Relaxed structures: F-43m GaN(110) on Fm-3m LaP(100)

4 cells of GaN(110) on 3 of LaP(100), with [001] along [011]; the film is strained by +0.9% and −4.9% in the plane and +2.1% along its normal. The learned potential PET-MAD placed the film on the substrate, for up to three pairs of terminations. DFT then relaxed up to 6 Å on each side of the interface, with the rest of the substrate held and the rest of the film rigid, and the same atoms of each slab alone.

The interface (48 Ga, 24 La, 48 N and 24 P atoms), relaxed in r2SCAN+rVV10:
144
Lattice="4.2778 0 0 0 12.8334 0 0 0 56" pbc="T T F"
P 4.277 0.009 7.383
La 2.141 2.151 7.434
P 4.277 4.287 7.383
La 2.141 6.429 7.434
P 4.277 8.565 7.383
La 2.141 10.707 7.434
P 2.133 2.144 10.345
P 2.133 6.421 10.345
P 2.133 10.699 10.345
La 0.003 0.008 10.377
La 0.003 4.286 10.377
La 0.003 8.564 10.377
P 0 0 13.357
La 2.139 2.139 13.357
P 0 4.278 13.357
La 2.139 6.417 13.357
P 0 8.556 13.357
La 2.139 10.694 13.357
La 0 0 16.382
P 2.139 2.139 16.382
La 0 4.278 16.382
P 2.139 6.417 16.382
La 0 8.556 16.382
P 2.139 10.694 16.382
P 0 0 19.407
La 2.139 2.139 19.407
P 0 4.278 19.407
La 2.139 6.417 19.407
P 0 8.556 19.407
La 2.139 10.694 19.407
La 0 0 22.432
P 2.139 2.139 22.432
La 0 4.278 22.432
P 2.139 6.417 22.432
La 0 8.556 22.432
P 2.139 10.694 22.432
P 4.272 8.556 25.399
La 2.145 10.692 25.39
P 4.272 12.827 25.399
La 2.146 2.14 25.472
La 2.146 6.409 25.471
P 0.005 4.275 25.558
P 2.089 10.688 28.349
La 0.014 8.596 28.426
La 0.014 12.781 28.426
P 2.079 2.029 28.486
P 2.079 6.515 28.485
La 0.02 4.272 28.709
Ga 2.717 10.686 30.69
Ga 2.686 1.215 30.778
Ga 2.686 7.323 30.777
N 3.713 8.996 30.761
N 3.713 12.375 30.761
N 3.808 2.778 30.887
N 3.807 5.759 30.887
Ga 2.8 4.268 31.311
Ga 0.516 9.07 32.34
N 1.595 10.685 32.321
Ga 0.516 12.3 32.34
N 1.612 1.074 32.405
N 1.612 7.462 32.404
Ga 0.529 2.639 32.511
Ga 0.529 5.898 32.511
N 1.547 4.268 32.647
Ga 2.666 1.033 34.046
Ga 2.665 7.504 34.045
N 3.757 9.09 34.014
Ga 2.656 10.685 33.979
N 3.757 12.28 34.015
N 3.728 2.647 34.115
N 3.728 5.89 34.115
Ga 2.691 4.268 34.199
N 1.619 10.685 35.647
N 1.605 1.04 35.674
Ga 0.534 2.638 35.704
N 1.573 4.268 35.734
Ga 0.534 5.898 35.703
N 1.605 7.496 35.673
Ga 0.517 9.098 35.657
Ga 0.517 12.272 35.657
Ga 2.664 1.06 37.3
N 3.741 2.664 37.3
Ga 2.664 4.268 37.3
N 3.741 5.872 37.3
Ga 2.664 7.476 37.3
N 3.741 9.081 37.3
Ga 2.664 10.685 37.3
N 3.741 12.289 37.3
N 1.602 1.06 38.922
Ga 0.525 2.664 38.923
N 1.602 4.268 38.922
Ga 0.525 5.872 38.923
N 1.602 7.477 38.922
Ga 0.525 9.081 38.923
N 1.602 10.685 38.922
Ga 0.525 12.289 38.923
Ga 2.664 1.06 40.545
N 3.741 2.664 40.545
Ga 2.664 4.268 40.545
N 3.741 5.872 40.545
Ga 2.664 7.476 40.545
N 3.741 9.081 40.545
Ga 2.664 10.685 40.545
N 3.741 12.289 40.545
N 1.602 1.06 42.167
Ga 0.525 2.664 42.168
N 1.602 4.268 42.167
Ga 0.525 5.872 42.168
N 1.602 7.477 42.167
Ga 0.525 9.081 42.168
N 1.602 10.685 42.167
Ga 0.525 12.289 42.168
Ga 2.664 1.06 43.79
N 3.741 2.664 43.79
Ga 2.664 4.268 43.79
N 3.741 5.872 43.79
Ga 2.664 7.476 43.79
N 3.741 9.081 43.79
Ga 2.664 10.685 43.79
N 3.741 12.289 43.79
N 1.611 1.06 45.413
Ga 0.534 2.664 45.39
N 1.611 4.268 45.413
Ga 0.534 5.872 45.39
N 1.611 7.476 45.413
Ga 0.534 9.081 45.39
N 1.611 10.685 45.413
Ga 0.534 12.289 45.39
N 3.735 2.663 47.025
N 3.735 5.872 47.025
N 3.735 9.08 47.025
N 3.735 12.288 47.025
Ga 2.678 1.059 47.064
Ga 2.678 4.267 47.064
Ga 2.678 7.475 47.064
Ga 2.678 10.684 47.064
Ga 0.735 2.663 48.459
Ga 0.735 5.872 48.459
Ga 0.735 9.08 48.459
Ga 0.735 12.288 48.459
N 1.606 1.059 48.683
N 1.606 4.268 48.683
N 1.606 7.476 48.683
N 1.606 10.684 48.683

The strained slab of F-43m GaN(110) alone (48 Ga and 48 N atoms), relaxed in r2SCAN+rVV10:
96
Lattice="4.2778 0 0 0 12.8334 0 0 0 32" pbc="T T F"
N 3.745 2.662 7.048
N 3.745 5.87 7.048
N 3.745 9.078 7.048
N 3.745 12.287 7.048
Ga 2.868 1.058 7.266
Ga 2.868 4.266 7.266
Ga 2.868 7.474 7.266
Ga 2.868 10.683 7.266
N 1.589 1.058 8.706
Ga 0.531 2.662 8.672
N 1.589 4.266 8.706
Ga 0.531 5.87 8.672
N 1.589 7.474 8.706
Ga 0.531 9.079 8.672
N 1.589 10.683 8.706
Ga 0.531 12.287 8.672
Ga 2.665 1.058 10.341
N 3.742 2.662 10.324
Ga 2.665 4.266 10.341
N 3.741 5.87 10.324
Ga 2.665 7.475 10.341
N 3.742 9.079 10.324
Ga 2.665 10.683 10.341
N 3.741 12.287 10.324
N 1.595 1.058 11.948
Ga 0.52 2.662 11.943
N 1.595 4.266 11.948
Ga 0.519 5.87 11.943
N 1.595 7.475 11.948
Ga 0.519 9.079 11.943
N 1.595 10.683 11.948
Ga 0.519 12.287 11.943
Ga 2.66 1.058 13.563
N 3.737 2.662 13.563
Ga 2.66 4.266 13.563
N 3.737 5.87 13.563
Ga 2.66 7.474 13.563
N 3.737 9.079 13.563
Ga 2.66 10.683 13.563
N 3.737 12.287 13.563
N 1.598 1.058 15.185
Ga 0.521 2.662 15.186
N 1.598 4.266 15.185
Ga 0.521 5.87 15.186
N 1.598 7.475 15.185
Ga 0.521 9.079 15.186
N 1.598 10.683 15.185
Ga 0.521 12.287 15.186
Ga 2.66 1.058 16.808
N 3.737 2.662 16.808
Ga 2.66 4.266 16.808
N 3.737 5.87 16.808
Ga 2.66 7.474 16.808
N 3.737 9.079 16.808
Ga 2.66 10.683 16.808
N 3.737 12.287 16.808
N 1.598 1.058 18.43
Ga 0.521 2.662 18.431
N 1.598 4.266 18.43
Ga 0.521 5.87 18.431
N 1.598 7.475 18.43
Ga 0.521 9.079 18.431
N 1.598 10.683 18.43
Ga 0.521 12.287 18.431
Ga 2.66 1.058 20.053
N 3.737 2.662 20.053
Ga 2.66 4.266 20.053
N 3.737 5.87 20.053
Ga 2.66 7.474 20.053
N 3.737 9.079 20.053
Ga 2.66 10.683 20.053
N 3.737 12.287 20.053
N 1.606 1.058 21.676
Ga 0.529 2.662 21.653
N 1.606 4.266 21.676
Ga 0.529 5.87 21.653
N 1.606 7.474 21.676
Ga 0.529 9.079 21.653
N 1.606 10.683 21.676
Ga 0.529 12.287 21.653
Ga 2.674 1.057 23.327
N 3.731 2.661 23.288
Ga 2.674 4.265 23.327
N 3.731 5.87 23.288
Ga 2.674 7.473 23.327
N 3.731 9.078 23.288
Ga 2.674 10.682 23.327
N 3.731 12.286 23.288
Ga 0.731 2.661 24.722
Ga 0.731 5.87 24.722
Ga 0.731 9.078 24.722
Ga 0.731 12.286 24.722
N 1.602 1.057 24.946
N 1.602 4.266 24.946
N 1.602 7.474 24.946
N 1.602 10.682 24.946
